Relaxed crystal structures

Sr3BiO3Cl3 (Pnma), relaxed in r2SCAN+rVV10:
{"group": "Pnma", "cell": {"a": 6.663, "b": 11.459, "c": 11.417}, "sites": [["Sr", "4c", 0.1537, 0.25, 0.028], ["Sr", "8d", 0.1713, 0.0711, 0.3922], ["Bi", "4c", 0.0972, 0.25, 0.637], ["O", "4c", 0.2937, 0.25, 0.497], ["O", "8d", 0.0775, 0.6241, 0.4464], ["Cl", "4c", 0.417, 0.25, 0.2309], ["Cl", "8d", 0.1036, 0.5054, 0.1421]]}

Bi2O3 (Pccn), relaxed in r2SCAN+rVV10:
{"group": "Pccn", "cell": {"a": 4.945, "b": 12.624, "c": 5.545}, "sites": [["Bi", "8e", 0.033, 0.1264, 0.1831], ["O", "4c", 0.25, 0.25, -0.0138], ["O", "8e", 0.1156, 0.0589, 0.827]]}

Sb2O3 (Pccn), no spin, relaxed in r2SCAN+rVV10:
{"group": "Pccn", "cell": {"a": 4.886, "b": 12.37, "c": 5.391}, "sites": [["Sb", "8e", 0.0376, 0.1274, 0.1786], ["O", "4c", 0.25, 0.25, 0.0176], ["O", "8e", 0.1495, 0.058, 0.8535]]}

Sr(ClO2)2 (Ccce), relaxed in r2SCAN+rVV10:
{"group": "Ccce", "origin": 2, "cell": {"a": 5.95, "b": 12.259, "c": 5.904}, "sites": [["Sr", "4a", 0, 0.25, 0.25], ["Cl", "8f", 0, 0.9287, 0.25], ["O", "16i", 0.1566, 0.8559, 0.4026]]}

Sr(ClO2)2 (Ccce), relaxed in r2SCAN:
{"group": "Ccce", "origin": 2, "cell": {"a": 5.985, "b": 12.717, "c": 5.941}, "sites": [["Sr", "4a", 0, 0.25, 0.25], ["Cl", "8f", 0, 0.9225, 0.25], ["O", "16i", 0.155, 0.8525, 0.4024]]}

Sr3O2Cl2 (R-3m), relaxed in r2SCAN+rVV10:
{"group": "R-3m", "cell": {"a": 3.836, "c": 36.352}, "sites": [["Sr", "3a", 0, 0, 0], ["Sr", "6c", 0, 0, 0.412], ["O", "6c", 0, 0, 0.2941], ["Cl", "6c", 0, 0, 0.1257]]}

BiOCl (P4/ncc), relaxed in r2SCAN+rVV10:
{"group": "P4/ncc", "origin": 2, "cell": {"a": 8.62, "c": 16.778}, "sites": [["Bi", "4c", 0.25, 0.25, 0.076], ["Bi", "16g", 0.6498, 0.4501, 0.0752], ["O", "4b", 0.75, 0.25, 0], ["O", "16g", 0.4504, 0.3504, -0.0006], ["Cl", "4c", 0.25, 0.25, 0.8392], ["Cl", "16g", 0.654, 0.4533, 0.8437]]}

BiOCl (P4/ncc), relaxed in r2SCAN:
{"group": "P4/ncc", "origin": 2, "cell": {"a": 8.648, "c": 17.641}, "sites": [["Bi", "4c", 0.25, 0.25, 0.072], ["Bi", "16g", 0.6498, 0.45, 0.0716], ["O", "4b", 0.75, 0.25, 0], ["O", "16g", 0.4501, 0.3501, -0.0002], ["Cl", "4c", 0.25, 0.25, 0.8481], ["Cl", "16g", 0.6515, 0.4513, 0.8497]]}

Bi25O24Cl27 (Pm), relaxed in r2SCAN+rVV10:
{"group": "Pm", "cell": {"a": 7.757, "b": 7.757, "c": 26.252, "beta": 91.8}, "sites": [["Bi", "1a", 0.98, 0, 0.4713], ["Cl", "1a", 0.2969, 0, 0.4661], ["Cl", "2c", 0.9614, 0.2516, 0.5282], ["O", "1a", 0.0109, 0, -0.0063], ["O", "1a", 0.5109, 0, -0.0063], ["O", "1b", 0.0109, 0.5, -0.0063], ["O", "1b", 0.5109, 0.5, -0.0063], ["O", "2c", 0.2609, 0.25, -0.0063], ["O", "2c", 0.7609, 0.25, -0.0063], ["Bi", "1a", 0.2658, 0, 0.041], ["Bi", "1a", 0.766, 0, 0.041], ["Bi", "1b", 0.2658, 0.5, 0.041], ["Bi", "1b", 0.766, 0.5, 0.041], ["Cl", "2c", 0.0215, 0.25, 0.0935], ["Cl", "2c", 0.5214, 0.25, 0.0935], ["Bi", "2c", 0.0057, 0.25, 0.9452], ["Bi", "2c", 0.5058, 0.25, 0.9452], ["Cl", "1a", 0.2504, 0, 0.8957], ["Cl", "1a", 0.7505, 0, 0.8957], ["Cl", "1b", 0.2504, 0.5, 0.8957], ["Cl", "1b", 0.7505, 0.5, 0.8957], ["O", "1a", 0.0421, 0, 0.2757], ["O", "1a", 0.5396, 0, 0.2752], ["O", "1b", 0.042, 0.5, 0.2757], ["O", "1b", 0.5398, 0.5, 0.2751], ["O", "2c", 0.2915, 0.2498, 0.2761], ["O", "2c", 0.7902, 0.2499, 0.2748], ["Bi", "1a", 0.2984, 0, 0.3239], ["Bi", "1a", 0.7929, 0, 0.3214], ["Bi", "1b", 0.2981, 0.5, 0.3228], ["Bi", "1b", 0.7935, 0.5, 0.3228], ["Cl", "2c", 0.0471, 0.2534, 0.376], ["Cl", "2c", 0.5567, 0.25, 0.3758], ["Bi", "2c", 0.0365, 0.2499, 0.2274], ["Bi", "2c", 0.535, 0.2502, 0.2265], ["Cl", "1a", 0.2806, 0, 0.1773], ["Cl", "1a", 0.7802, 0, 0.1775], ["Cl", "1b", 0.2807, 0.5, 0.1774], ["Cl", "1b", 0.78, 0.5, 0.1774], ["O", "1a", -0.0192, 0, 0.7113], ["O", "1a", 0.481, 0, 0.7126], ["O", "1b", -0.0191, 0.5, 0.7113], ["O", "1b", 0.4811, 0.5, 0.7126], ["O", "2c", 0.2298, 0.25, 0.712], ["O", "2c", 0.732, 0.25, 0.7119], ["Bi", "1a", 0.2355, 0, 0.7593], ["Bi", "1a", 0.7365, 0, 0.7592], ["Bi", "1b", 0.2356, 0.5, 0.7593], ["Bi", "1b", 0.7365, 0.5, 0.7592], ["Cl", "2c", -0.0085, 0.25, 0.8118], ["Cl", "2c", 0.4915, 0.25, 0.8117], ["Bi", "2c", -0.0239, 0.2501, 0.663], ["Bi", "2c", 0.4759, 0.25, 0.6639], ["Cl", "1a", 0.2267, 0, 0.6133], ["Cl", "1a", 0.7128, 0, 0.6129], ["Cl", "1b", 0.2253, 0.5, 0.613], ["Cl", "1b", 0.716, 0.5, 0.6127]]}

Bi25O24Cl27 (Cmmm), no spin, relaxed in r2SCAN+rVV10:
{"group": "Cmmm", "cell": {"a": 5.492, "b": 50.573, "c": 10.98}, "sites": [["Bi", "2a", 0, 0, 0], ["Cl", "2b", 0.5, 0, 0], ["Cl", "4k", 0, 0, 0.2389], ["Cl", "4i", 0, 0.0539, 0], ["Cl", "4j", 0, 0.0521, 0.5], ["Cl", "8n", 0, 0.4473, 0.2521], ["Bi", "4i", 0, 0.42, 0], ["Bi", "4j", 0, 0.4212, 0.5], ["Bi", "8n", 0, 0.0786, 0.2567], ["O", "16r", 0.2492, 0.1038, 0.1249], ["O", "16r", 0.2492, 0.1039, 0.3757], ["Bi", "4i", 0, 0.1287, 0], ["Bi", "4j", 0, 0.1291, 0.5], ["Bi", "8n", 0, 0.3715, 0.2493], ["Cl", "4i", 0, 0.3448, 0], ["Cl", "4j", 0, 0.3449, 0.5], ["Cl", "8n", 0, 0.1551, 0.2502], ["Cl", "4i", 0, 0.1988, 0], ["Cl", "4j", 0, 0.1988, 0.5], ["Cl", "8n", 0, 0.3012, 0.25], ["Bi", "4i", 0, 0.2748, 0], ["Bi", "4j", 0, 0.2748, 0.5], ["Bi", "8n", 0, 0.2252, 0.25], ["O", "8m", 0.25, 0.25, 0.125], ["O", "8m", 0.25, 0.25, 0.375]]}

Bi13O12Cl15 (P-1), no spin, relaxed in r2SCAN+rVV10:
{"group": "P-1", "cell": {"a": 11.621, "b": 7.745, "c": 19.126, "alpha": 89.82, "beta": 89.28, "gamma": 90.02}, "sites": [["Bi", "2i", 0.1555, 0.8602, 0.4722], ["Cl", "2i", 0.3634, 0.8655, 0.4974], ["Cl", "2i", 0.109, 0.1198, 0.5483], ["Cl", "2i", 0.1044, 0.6248, 0.554], ["Cl", "2i", 0.2471, 0.3746, 0.0578], ["Cl", "2i", 0.5833, 0.3746, 0.0575], ["Cl", "2i", 0.9159, 0.3744, 0.0586], ["Cl", "2i", 0.2471, 0.8744, 0.0579], ["Cl", "2i", 0.5833, 0.8746, 0.0574], ["Cl", "2i", 0.9159, 0.8747, 0.0588], ["Bi", "2i", 0.0798, 0.1245, 0.1289], ["Bi", "2i", 0.4145, 0.1242, 0.1266], ["Bi", "2i", 0.7475, 0.1239, 0.1286], ["Bi", "2i", 0.0799, 0.6233, 0.129], ["Bi", "2i", 0.4142, 0.6237, 0.1268], ["Bi", "2i", 0.7478, 0.6239, 0.1287], ["O", "2i", 0.0787, 0.3734, 0.1955], ["O", "2i", 0.4123, 0.3734, 0.1926], ["O", "2i", 0.7468, 0.3737, 0.1944], ["O", "2i", 0.079, 0.8734, 0.1948], ["O", "2i", 0.4127, 0.8735, 0.1921], ["O", "2i", 0.7463, 0.8733, 0.1942], ["O", "2i", 0.2465, 0.1238, 0.1931], ["O", "2i", 0.5787, 0.1237, 0.1927], ["O", "2i", 0.9128, 0.1235, 0.1956], ["O", "2i", 0.2462, 0.623, 0.1932], ["O", "2i", 0.5788, 0.6233, 0.1929], ["O", "2i", 0.9127, 0.6234, 0.1959], ["Bi", "2i", 0.2468, 0.3723, 0.2591], ["Bi", "2i", 0.577, 0.373, 0.2596], ["Bi", "2i", 0.9091, 0.3724, 0.2614], ["Bi", "2i", 0.2466, 0.8734, 0.2575], ["Bi", "2i", 0.5776, 0.8727, 0.2595], ["Bi", "2i", 0.9097, 0.8732, 0.2611], ["Cl", "2i", 0.0831, 0.119, 0.3335], ["Cl", "2i", 0.4094, 0.124, 0.3309], ["Cl", "2i", 0.739, 0.1216, 0.327], ["Cl", "2i", 0.0813, 0.6253, 0.3348], ["Cl", "2i", 0.4092, 0.6205, 0.3308], ["Cl", "2i", 0.738, 0.6243, 0.3294]]}

Bi9O8Cl11 (P-1), no spin, relaxed in r2SCAN+rVV10:
{"group": "P-1", "cell": {"a": 5.472, "b": 10.985, "c": 20.183, "alpha": 94.98, "beta": 95.17, "gamma": 90.19}, "sites": [["Bi", "2i", 0.5709, 0.6839, 0.4761], ["Cl", "2i", 0.1354, 0.7196, 0.4303], ["Cl", "2i", 0.6651, 0.881, 0.5411], ["Cl", "2i", 0.3806, 0.5839, 0.5704], ["Cl", "2i", 0.0181, 0.6333, 0.0555], ["Cl", "2i", 0.0189, 0.1345, 0.055], ["Cl", "2i", 0.5185, 0.8829, 0.055], ["Cl", "2i", 0.5183, 0.3847, 0.0555], ["Bi", "2i", 0.5405, 0.644, 0.1229], ["Bi", "2i", 0.5401, 0.1453, 0.1209], ["Bi", "2i", 0.0411, 0.8932, 0.1217], ["Bi", "2i", 0.0413, 0.3957, 0.123], ["O", "2i", 0.3127, 1.0293, 0.1836], ["O", "2i", 0.3126, 0.2797, 0.1843], ["O", "2i", 0.3115, 0.5305, 0.1864], ["O", "2i", 0.3115, 0.779, 0.1853], ["O", "2i", 0.8121, 1.0295, 0.1835], ["O", "2i", 0.8109, 0.2797, 0.1847], ["O", "2i", 0.8103, 0.5302, 0.1863], ["O", "2i", 0.8115, 0.779, 0.1853], ["Bi", "2i", 0.0827, 0.6655, 0.2484], ["Bi", "2i", 0.0819, 0.1634, 0.2475], ["Bi", "2i", 0.5826, 0.918, 0.2467], ["Bi", "2i", 0.5835, 0.4113, 0.2482], ["Cl", "2i", 0.6057, 0.6784, 0.3198], ["Cl", "2i", 0.6124, 0.1713, 0.3128], ["Cl", "2i", 0.1038, 0.9302, 0.3135], ["Cl", "2i", 0.0979, 0.4231, 0.3153]]}

Bi25O24Cl27 (P1), relaxed in r2SCAN+rVV10:
{"group": "P1", "cell": {"a": 5.485, "b": 10.973, "c": 26.53, "alpha": 90.1, "beta": 90.32, "gamma": 90.06}, "sites": [["Bi", "1a", 0.832, 0.94, 0.4809], ["Cl", "1a", 0.5207, 1.089, 0.4546], ["Cl", "1a", 1.008, 0.0842, 0.5416], ["Cl", "1a", 0.5306, 0.8259, 0.5318], ["O", "1a", 0.2805, 0.2019, -0.0013], ["O", "1a", 0.2806, 0.4519, -0.0014], ["O", "1a", 0.2807, 0.7019, -0.0013], ["O", "1a", 0.2806, 0.9519, -0.0014], ["O", "1a", 0.7805, 0.2019, -0.0014], ["O", "1a", 0.7806, 0.4519, -0.0013], ["O", "1a", 0.7807, 0.7019, -0.0013], ["O", "1a", 0.7806, 0.9519, -0.0013], ["Bi", "1a", 0.5319, 1.0771, 0.0456], ["Bi", "1a", 0.5319, 0.577, 0.0456], ["Bi", "1a", 1.0319, 0.327, 0.0456], ["Bi", "1a", 1.0319, 0.8272, 0.0456], ["Cl", "1a", 1.0331, 1.0774, 0.0971], ["Cl", "1a", 1.0335, 0.5772, 0.0972], ["Cl", "1a", 0.5331, 0.3272, 0.0971], ["Cl", "1a", 0.5335, 0.8275, 0.0971], ["Cl", "1a", 0.5351, 1.078, 0.1805], ["Cl", "1a", 0.536, 0.5773, 0.1801], ["Cl", "1a", 1.0349, 0.327, 0.1803], ["Cl", "1a", 1.0362, 0.8283, 0.1801], ["Bi", "1a", 1.037, 1.078, 0.2304], ["Bi", "1a", 1.0374, 0.5778, 0.2288], ["Bi", "1a", 0.5364, 0.3265, 0.2298], ["Bi", "1a", 0.537, 0.8289, 0.2294], ["O", "1a", 0.2867, 0.2032, 0.278], ["O", "1a", 0.2871, 0.4533, 0.277], ["O", "1a", 0.2895, 0.703, 0.2769], ["O", "1a", 0.2891, 0.9527, 0.2777], ["O", "1a", 0.787, 0.2029, 0.278], ["O", "1a", 0.7889, 0.4533, 0.2769], ["O", "1a", 0.7897, 0.7032, 0.2768], ["O", "1a", 0.7876, 0.9526, 0.278], ["Bi", "1a", 0.54, 1.0794, 0.3257], ["Bi", "1a", 0.54, 0.5765, 0.3242], ["Bi", "1a", 1.0392, 0.3307, 0.3244], ["Bi", "1a", 1.0396, 0.8259, 0.323], ["Cl", "1a", 1.0344, 1.0763, 0.3764], ["Cl", "1a", 1.0413, 0.5789, 0.3769], ["Cl", "1a", 0.539, 0.3342, 0.3753], ["Cl", "1a", 0.5482, 0.8245, 0.3786], ["Bi", "1a", 0.0293, 0.0766, 0.9508], ["Bi", "1a", 0.0294, 0.5768, 0.9509], ["Bi", "1a", 0.5293, 0.3267, 0.9508], ["Bi", "1a", 0.5294, 0.8267, 0.9509], ["Cl", "1a", 0.5279, 0.0764, 0.9015], ["Cl", "1a", 0.5281, 0.5766, 0.9015], ["Cl", "1a", 0.0279, 0.3264, 0.9015], ["Cl", "1a", 0.0281, 0.8266, 0.9015], ["Cl", "1a", 0.0254, 0.0757, 0.8182], ["Cl", "1a", 0.0261, 0.5766, 0.8185], ["Cl", "1a", 0.5255, 0.3257, 0.8185], ["Cl", "1a", 0.526, 0.8266, 0.8183], ["Bi", "1a", 0.5244, 0.0753, 0.7663], ["Bi", "1a", 0.5248, 0.5766, 0.7673], ["Bi", "1a", 0.024, 0.3254, 0.7673], ["Bi", "1a", 0.0243, 0.8264, 0.7665], ["O", "1a", 0.2715, 0.201, 0.72], ["O", "1a", 0.2733, 0.4509, 0.7205], ["O", "1a", 0.2746, 0.7008, 0.7199], ["O", "1a", 0.2727, 0.9504, 0.7193], ["O", "1a", 0.773, 0.2012, 0.72], ["O", "1a", 0.7731, 0.4509, 0.7205], ["O", "1a", 0.7732, 0.7006, 0.7198], ["O", "1a", 0.7732, 0.9504, 0.7194], ["Bi", "1a", 0.0221, 0.0762, 0.6715], ["Bi", "1a", 0.0221, 0.5748, 0.6728], ["Bi", "1a", 0.5215, 0.326, 0.6728], ["Bi", "1a", 0.5215, 0.825, 0.6716], ["Cl", "1a", 0.5153, 0.0778, 0.6231], ["Cl", "1a", 0.5206, 0.5735, 0.6211], ["Cl", "1a", 0.0209, 0.3286, 0.6217], ["Cl", "1a", 0.0251, 0.8217, 0.6214]]}

Bi25O24Cl27 (P1), no spin, relaxed in r2SCAN+rVV10:
{"group": "P1", "cell": {"a": 5.482, "b": 10.968, "c": 27.739, "alpha": 87.6, "beta": 88.97, "gamma": 89.99}, "sites": [["Bi", "1a", 0.988, 0.986, 0.4703], ["Cl", "1a", 0.4434, 0.95, 0.4507], ["Cl", "1a", 0.9684, 0.1979, 0.4398], ["Cl", "1a", 0.0505, 0.0441, 0.5538], ["O", "1a", 0.2478, 0.1102, -0.0026], ["O", "1a", 0.2478, 0.3602, -0.0026], ["O", "1a", 0.2478, 0.6102, -0.0025], ["O", "1a", 0.2478, 0.8602, -0.0026], ["O", "1a", 0.7478, 0.1102, -0.0026], ["O", "1a", 0.7478, 0.3602, -0.0026], ["O", "1a", 0.7478, 0.6102, -0.0025], ["O", "1a", 0.7478, 0.8602, -0.0026], ["Bi", "1a", 0.4937, 0.9805, 0.0426], ["Bi", "1a", 0.4937, 0.4803, 0.0426], ["Bi", "1a", 0.9937, 0.2303, 0.0426], ["Bi", "1a", 0.9937, 0.7305, 0.0426], ["Cl", "1a", 0.9892, 0.9754, 0.0913], ["Cl", "1a", 0.9893, 0.4751, 0.0914], ["Cl", "1a", 0.4893, 0.2252, 0.0914], ["Cl", "1a", 0.4892, 0.7253, 0.0914], ["Cl", "1a", 0.4819, 0.9672, 0.1713], ["Cl", "1a", 0.4822, 0.4664, 0.1711], ["Cl", "1a", 0.9822, 0.2163, 0.1713], ["Cl", "1a", 0.9819, 0.7173, 0.1711], ["Bi", "1a", 0.9775, 0.9624, 0.2194], ["Bi", "1a", 0.9779, 0.4609, 0.2183], ["Bi", "1a", 0.4775, 0.2107, 0.2198], ["Bi", "1a", 0.4776, 0.7125, 0.2187], ["O", "1a", 0.2228, 0.0812, 0.2652], ["O", "1a", 0.2228, 0.3323, 0.2645], ["O", "1a", 0.2234, 0.5819, 0.264], ["O", "1a", 0.2232, 0.832, 0.2648], ["O", "1a", 0.7242, 0.0812, 0.2653], ["O", "1a", 0.725, 0.3323, 0.2645], ["O", "1a", 0.7237, 0.5819, 0.2639], ["O", "1a", 0.723, 0.8321, 0.2648], ["Bi", "1a", 0.4691, 0.9516, 0.3098], ["Bi", "1a", 0.4695, 0.4523, 0.3096], ["Bi", "1a", 0.969, 0.205, 0.3108], ["Bi", "1a", 0.9693, 0.6989, 0.3091], ["Cl", "1a", 0.9629, 0.9433, 0.3605], ["Cl", "1a", 0.965, 0.449, 0.359], ["Cl", "1a", 0.4675, 0.1998, 0.3574], ["Cl", "1a", 0.4645, 0.6948, 0.3597], ["Bi", "1a", 0.002, -0.01, 0.9519], ["Bi", "1a", 0.002, 0.4901, 0.9519], ["Bi", "1a", 0.502, 0.24, 0.9519], ["Bi", "1a", 0.502, 0.7401, 0.9519], ["Cl", "1a", 0.5063, -0.0049, 0.904], ["Cl", "1a", 0.5063, 0.4951, 0.904], ["Cl", "1a", 0.0063, 0.2451, 0.904], ["Cl", "1a", 0.0063, 0.7452, 0.904], ["Cl", "1a", 0.0136, 0.0036, 0.8241], ["Cl", "1a", 0.0134, 0.5036, 0.8243], ["Cl", "1a", 0.5136, 0.2531, 0.8242], ["Cl", "1a", 0.5135, 0.754, 0.8242], ["Bi", "1a", 0.5178, 0.0088, 0.7751], ["Bi", "1a", 0.5179, 0.5087, 0.7758], ["Bi", "1a", 0.018, 0.2583, 0.7754], ["Bi", "1a", 0.0179, 0.7591, 0.7755], ["O", "1a", 0.2718, 0.1386, 0.7301], ["O", "1a", 0.2725, 0.3887, 0.7305], ["O", "1a", 0.2723, 0.6385, 0.7304], ["O", "1a", 0.2716, 0.8883, 0.73], ["O", "1a", 0.7726, 0.1386, 0.7301], ["O", "1a", 0.7715, 0.3887, 0.7305], ["O", "1a", 0.7715, 0.6385, 0.7305], ["O", "1a", 0.7727, 0.8884, 0.73], ["Bi", "1a", 0.0258, 0.0184, 0.684], ["Bi", "1a", 0.0261, 0.5181, 0.685], ["Bi", "1a", 0.5261, 0.2687, 0.6849], ["Bi", "1a", 0.5261, 0.7679, 0.685], ["Cl", "1a", 0.5319, 0.0233, 0.6365], ["Cl", "1a", 0.5307, 0.5238, 0.6351], ["Cl", "1a", 0.0308, 0.2766, 0.6361], ["Cl", "1a", 0.0304, 0.7711, 0.6353]]}

Bi25O24Cl27 (Pm), no spin, relaxed in r2SCAN+rVV10:
{"group": "Pm", "cell": {"a": 3.876, "b": 15.518, "c": 27.333, "beta": 94}, "sites": [["Bi", "1a", 0, 0, 0], ["Bi", "1a", 0.0331, 0, 0.251], ["Bi", "1a", 0.1673, 0, 0.5242], ["Bi", "1a", 0.3001, 0, 0.7963], ["Bi", "1b", 0.0341, 0.5, 0.2537], ["Bi", "1b", 0.1672, 0.5, 0.5241], ["Bi", "1b", 0.3004, 0.5, 0.795], ["Bi", "2c", 0.0339, 0.2501, 0.253], ["Bi", "2c", 0.1672, 0.2498, 0.5241], ["Bi", "2c", 0.3005, 0.2504, 0.7954], ["Bi", "2c", 0.4879, 0.1281, 0.1599], ["Bi", "2c", 0.4889, 0.376, 0.1611], ["Bi", "2c", 0.6219, 0.1248, 0.4319], ["Bi", "2c", 0.622, 0.3749, 0.432], ["Bi", "2c", 0.7554, 0.1249, 0.7038], ["Bi", "2c", 0.7552, 0.375, 0.7029], ["O", "1a", 0.5108, 0, 0.2046], ["O", "1a", 0.6445, 0, 0.4779], ["O", "1a", 0.7783, 0, 0.7502], ["O", "1b", 0.5115, 0.5, 0.2076], ["O", "1b", 0.6445, 0.5, 0.4778], ["O", "1b", 0.7778, 0.5, 0.749], ["O", "2c", 0.0108, 0.1257, 0.2055], ["O", "2c", 0.0112, 0.3754, 0.2074], ["O", "2c", 0.1445, 0.1249, 0.4779], ["O", "2c", 0.1445, 0.3749, 0.4779], ["O", "2c", 0.2781, 0.1248, 0.7497], ["O", "2c", 0.2777, 0.3754, 0.7489], ["O", "2c", 0.511, 0.2504, 0.2067], ["O", "2c", 0.6445, 0.2499, 0.4778], ["O", "2c", 0.7778, 0.2504, 0.749], ["Cl", "1a", 0.0976, 0, 0.3824], ["Cl", "1a", 0.2312, 0, 0.6543], ["Cl", "1a", 0.3817, 0, 0.9253], ["Cl", "1a", 0.9668, 0, 0.1099], ["Cl", "1b", 0.0976, 0.5, 0.3825], ["Cl", "1b", 0.2308, 0.5, 0.6534], ["Cl", "1b", 0.9633, 0.5, 0.1106], ["Cl", "2c", 0.0976, 0.2496, 0.3824], ["Cl", "2c", 0.231, 0.2495, 0.6539], ["Cl", "2c", 0.4286, 0.1213, 0.0287], ["Cl", "2c", 0.5576, 0.1243, 0.3007], ["Cl", "2c", 0.5579, 0.3741, 0.302], ["Cl", "2c", 0.6912, 0.1249, 0.5729], ["Cl", "2c", 0.6912, 0.3749, 0.5728], ["Cl", "2c", 0.8254, 0.3753, 0.8457], ["Cl", "2c", 0.8256, 0.1286, 0.845], ["Cl", "2c", 0.9628, 0.2533, 0.1108]]}

Bi25O24Cl27 (Cm), relaxed in r2SCAN+rVV10:
{"group": "Cm", "cell": {"a": 39.886, "b": 23.242, "c": 3.87, "beta": 95.48}, "sites": [["Bi", "2a", 0, 0, 0], ["Cl", "4b", 0.0193, 0.0811, 0.4372], ["Cl", "2a", 0.9486, 0, 0.3717], ["Cl", "2a", 0.075, 0, 0.9906], ["Cl", "4b", 0.0756, 0.1691, 0.987], ["Cl", "4b", 0.0755, 0.3339, 0.9877], ["Cl", "2a", 0.5756, 0, 0.9879], ["Bi", "4b", 0.1094, 0.0857, 0.5212], ["Bi", "4b", 0.1102, 0.2512, 0.5224], ["Bi", "4b", 0.1104, 0.4171, 0.5223], ["O", "2a", 0.1401, 0, 0.5523], ["O", "4b", 0.1415, 0.1672, 0.5529], ["O", "4b", 0.1421, 0.3339, 0.5535], ["O", "2a", 0.6421, 0, 0.5535], ["O", "4b", 0.1407, 0.084, 0.0525], ["O", "4b", 0.142, 0.2506, 0.0534], ["O", "4b", 0.1421, 0.4169, 0.0534], ["Bi", "2a", 0.172, 0, 0.0832], ["Bi", "4b", 0.1734, 0.167, 0.0845], ["Bi", "4b", 0.1739, 0.3337, 0.0848], ["Bi", "2a", 0.6739, 0, 0.0849], ["Cl", "4b", 0.2062, 0.0829, 0.617], ["Cl", "4b", 0.2072, 0.2496, 0.6176], ["Cl", "4b", 0.2075, 0.4169, 0.6179], ["Cl", "2a", 0.2626, 0, 0.1723], ["Cl", "4b", 0.2626, 0.1662, 0.1723], ["Cl", "4b", 0.263, 0.3335, 0.1727], ["Cl", "2a", 0.7635, 0, 0.1731], ["Bi", "4b", 0.2966, 0.0832, 0.7058], ["Bi", "4b", 0.2967, 0.2498, 0.7059], ["Bi", "4b", 0.2974, 0.4167, 0.7064], ["O", "2a", 0.3284, 0, 0.7371], ["O", "4b", 0.3283, 0.1664, 0.737], ["O", "4b", 0.3284, 0.3329, 0.7371], ["O", "2a", 0.8293, 0, 0.7378], ["O", "4b", 0.3283, 0.0832, 0.237], ["O", "4b", 0.3283, 0.2494, 0.237], ["O", "4b", 0.329, 0.4167, 0.2376], ["Bi", "2a", 0.3601, 0, 0.2683], ["Bi", "4b", 0.3601, 0.1664, 0.2683], ["Bi", "4b", 0.3603, 0.3329, 0.2685], ["Bi", "2a", 0.861, 0, 0.2682], ["Cl", "4b", 0.3948, 0.0831, 0.8025], ["Cl", "4b", 0.3949, 0.2494, 0.8026], ["Cl", "4b", 0.3943, 0.4139, 0.8026]]}

Bi25O24Cl27 (Pm), relaxed in r2SCAN+rVV10:
{"group": "Pm", "cell": {"a": 3.883, "b": 7.769, "c": 49.481, "beta": 92.21}, "sites": [["Bi", "1a", 0, 0, 0], ["Cl", "2c", 0.4157, 0.2422, 0.0164], ["Cl", "1a", 0.3933, 0, 0.959], ["Cl", "1a", 0.9355, 0, 0.0615], ["Cl", "1b", 0.931, 0.5, 0.0621], ["Bi", "2c", 0.4459, 0.2537, 0.0889], ["O", "1a", 0.459, 0, 0.1139], ["O", "1b", 0.4584, 0.5, 0.1145], ["O", "2c", 0.9587, 0.2505, 0.1142], ["Bi", "1a", 0.9709, 0, 0.1394], ["Bi", "1b", 0.9713, 0.5, 0.14], ["Cl", "2c", 0.4844, 0.2505, 0.1665], ["Cl", "1a", 0.0063, 0, 0.2111], ["Cl", "1b", 0.0063, 0.5, 0.2111], ["Bi", "2c", 0.5197, 0.2499, 0.2383], ["O", "1a", 0.5321, 0, 0.2636], ["O", "1b", 0.5321, 0.5, 0.2636], ["O", "2c", 0.0321, 0.25, 0.2636], ["Bi", "1a", 0.0446, 0, 0.2891], ["Bi", "1b", 0.0446, 0.5, 0.289], ["Cl", "2c", 0.5578, 0.25, 0.3158], ["Cl", "1a", 0.0796, 0, 0.3604], ["Cl", "1b", 0.0796, 0.5, 0.3604], ["Bi", "2c", 0.593, 0.25, 0.3876], ["O", "1a", 0.6054, 0, 0.4129], ["O", "1b", 0.6054, 0.5, 0.4129], ["O", "2c", 0.1054, 0.25, 0.4129], ["Bi", "1a", 0.1179, 0, 0.4384], ["Bi", "1b", 0.1179, 0.5, 0.4384], ["Cl", "2c", 0.6311, 0.25, 0.4652], ["Cl", "1a", 0.1529, 0, 0.5097], ["Cl", "1b", 0.1529, 0.5, 0.5097], ["Bi", "2c", 0.6663, 0.25, 0.5369], ["O", "1a", 0.6787, 0, 0.5622], ["O", "1b", 0.6787, 0.5, 0.5622], ["O", "2c", 0.1787, 0.25, 0.5622], ["Bi", "1a", 0.1912, 0, 0.5877], ["Bi", "1b", 0.1912, 0.5, 0.5877], ["Cl", "2c", 0.7044, 0.25, 0.6145], ["Cl", "1a", 0.2263, 0, 0.6591], ["Cl", "1b", 0.2263, 0.5, 0.6591], ["Bi", "2c", 0.7396, 0.25, 0.6863], ["O", "1a", 0.752, 0, 0.7116], ["O", "1b", 0.752, 0.5, 0.7116], ["O", "2c", 0.2521, 0.25, 0.7116], ["Bi", "1a", 0.2646, 0, 0.737], ["Bi", "1b", 0.2646, 0.5, 0.737], ["Cl", "2c", 0.7777, 0.25, 0.7638], ["Cl", "1a", 0.2997, 0, 0.8084], ["Cl", "1b", 0.2997, 0.5, 0.8084], ["Bi", "2c", 0.8129, 0.2498, 0.8356], ["O", "1a", 0.8256, 0, 0.8612], ["O", "1b", 0.8254, 0.5, 0.8606], ["O", "2c", 0.3254, 0.2489, 0.8609], ["Bi", "1a", 0.3372, 0, 0.8865], ["Bi", "1b", 0.3379, 0.5, 0.8863], ["Cl", "2c", 0.8521, 0.2555, 0.9137]]}
